Relaxed surfaces of Nb3N2 (Immm)

Miller indices refer to the conventional cell with roughly a = 3.1 Å, b = 9.2 Å, c = 4.4 Å. A slab's termination, or an adsorbate's site, needn't be the most stable one. Unless it was free, the lattice is the bulk crystal's, which may come from another functional.

A (001) slab (12 N and 18 Nb atoms), relaxed in r2SCAN:
30
Lattice="3.0491 0 0 0 9.2194 0 0 0 25.7792" pbc="T T F"
N 0 3.059 7.246
N 0 6.161 7.246
Nb 1.525 1.577 7.528
Nb 1.525 4.61 7.454
Nb 1.525 7.643 7.528
Nb 0 0 9.635
N 1.525 1.56 9.578
Nb 0 3.142 9.583
Nb 0 6.078 9.583
N 1.525 7.66 9.578
Nb 1.525 1.471 11.801
N 0 3.043 11.786
Nb 1.525 4.61 11.781
N 0 6.177 11.786
Nb 1.525 7.749 11.801
Nb 0 0 13.998
N 1.525 1.567 13.993
Nb 0 3.139 13.978
Nb 0 6.08 13.978
N 1.525 7.652 13.993
Nb 1.525 4.61 16.144
Nb 1.525 1.468 16.196
N 0 3.05 16.201
N 0 6.17 16.201
Nb 1.525 7.752 16.196
Nb 0 0 18.326
Nb 0 3.033 18.251
Nb 0 6.186 18.251
N 1.525 1.551 18.533
N 1.525 7.669 18.533

A (130) slab (12 N and 18 Nb atoms), relaxed in r2SCAN:
30
Lattice="4.3997 0 0 -2.1998 6.4937 0 0 0 25.6723" pbc="T T F"
N 2.2 2.237 7.169
N 2.2 6.453 7.34
Nb 0 2.117 7.437
Nb 2.2 0.13 7.573
Nb 2.2 4.28 7.56
Nb 0 4.161 9.533
Nb 0 0.1 9.602
Nb 2.2 2.146 9.559
N 2.2 4.395 9.588
N 0 6.39 9.6
Nb 2.2 0.001 11.719
Nb 0 2.157 11.724
N 2.2 2.175 11.747
N 0 4.328 11.735
Nb 2.2 4.35 11.782
N 2.2 0.018 13.937
N 0 2.171 13.925
Nb 2.2 2.19 13.948
Nb 2.2 6.49 13.89
Nb 0 4.346 13.953
Nb 2.2 0.186 16.139
Nb 0 2.2 16.113
Nb 2.2 4.246 16.071
N 0 4.45 16.072
N 2.2 6.445 16.085
Nb 0 0.066 18.112
Nb 0 4.216 18.1
Nb 2.2 2.229 18.236
N 2.2 4.387 18.332
N 0 2.11 18.503

A (011) slab (8 N and 12 Nb atoms), relaxed in r2SCAN:
20
Lattice="3.0491 0 0 1.5246 5.1077 0 0 0 29.382" pbc="T T F"
Nb 3.049 3.561 7.669
N 1.525 2.204 7.919
Nb 3.049 0.946 8.724
N 3.05 4.647 9.418
Nb 1.525 3.23 10.113
Nb 1.525 0.566 11.352
N 1.524 4.253 12.033
Nb 3.049 2.833 12.705
N 1.525 1.433 13.377
Nb 3.05 0.013 14.053
Nb 1.524 2.459 15.329
N 3.049 1.039 16.005
Nb 3.049 4.746 16.677
N 1.525 3.326 17.349
Nb 3.049 1.906 18.03
Nb 1.524 4.349 19.269
N 3.049 2.933 19.964
Nb 1.524 1.526 20.658
N 3.049 0.268 21.463
Nb 3.049 4.019 21.713
